Relaxed crystal structures

CrMoN4 (P-6m2), relaxed in r2SCAN:
{"group": "P-6m2", "cell": {"a": 2.83, "c": 7.53}, "sites": [["Cr", "1c", "1/3", "2/3", 0], ["Mo", "1f", "2/3", "1/3", 0.5], ["N", "2g", 0, 0, 0.1506], ["N", "2g", 0, 0, 0.3304]]}

Cr2MoCN2 (P63/mmc), relaxed in r2SCAN:
{"group": "P6_3/mmc", "cell": {"a": 2.938, "c": 15.208}, "sites": [["C", "2a", 0, 0, 0], ["Cr", "4f", "1/3", "2/3", 0.0715], ["N", "4f", "2/3", "1/3", 0.1658], ["Mo", "2b", 0, 0, 0.25]]}

CrMoN4 (Pmmn), relaxed in r2SCAN:
{"group": "Pmmn", "origin": 2, "cell": {"a": 2.826, "b": 7.519, "c": 4.876}, "sites": [["Cr", "2a", 0.25, 0.25, 0.0801], ["Mo", "2b", 0.25, 0.75, 0.4148], ["N", "4e", 0.25, 0.0862, 0.762], ["N", "4e", 0.25, 0.9058, 0.7634]]}

MoCrP4 (Cm), relaxed in r2SCAN:
{"group": "Cm", "cell": {"a": 8.32, "b": 3.098, "c": 7.284, "beta": 119.42}, "sites": [["Cr", "2a", 0.154, 0, 0.2], ["Mo", "2a", 0.8381, 0, 0.7886], ["P", "2a", 0.1318, 0, 0.5073], ["P", "2a", 0.8482, 0, 0.454], ["P", "2a", 0.3977, 0, 0.0964], ["P", "2a", 0.6021, 0, 0.9061]]}

Cr2NbN3 (P63/mmc), relaxed in r2SCAN:
{"group": "P6_3/mmc", "cell": {"a": 2.978, "c": 14.869}, "sites": [["N", "2a", 0, 0, 0], ["Cr", "4f", "1/3", "2/3", 0.077], ["N", "4f", "2/3", "1/3", 0.1574], ["Nb", "2b", 0, 0, 0.25]]}

Cr4TiMoN6 (Pmmn), relaxed in r2SCAN:
{"group": "Pmmn", "origin": 2, "cell": {"a": 2.884, "b": 15.07, "c": 5.058}, "sites": [["Mo", "2a", 0.25, 0.25, 0.7473], ["Ti", "2b", 0.25, 0.75, 0.7555], ["N", "4e", 0.25, 0.0002, 0.7515], ["Cr", "4e", 0.25, 0.0796, 0.084], ["Cr", "4e", 0.25, 0.9189, 0.4208], ["N", "4e", 0.25, 0.1613, 0.4119], ["N", "4e", 0.25, 0.8385, 0.0902]]}

Cr2MoCN2 (P63mc), relaxed in r2SCAN:
{"group": "P6_3mc", "cell": {"a": 2.921, "c": 15.207}, "sites": [["N", "2a", 0, 0, 0], ["Cr", "2b", "1/3", "2/3", 0.0816], ["C", "2b", "1/3", "2/3", 0.6655], ["Mo", "2a", 0, 0, 0.2512], ["N", "2b", "1/3", "2/3", 0.8402], ["Cr", "2b", "1/3", "2/3", 0.4238]]}
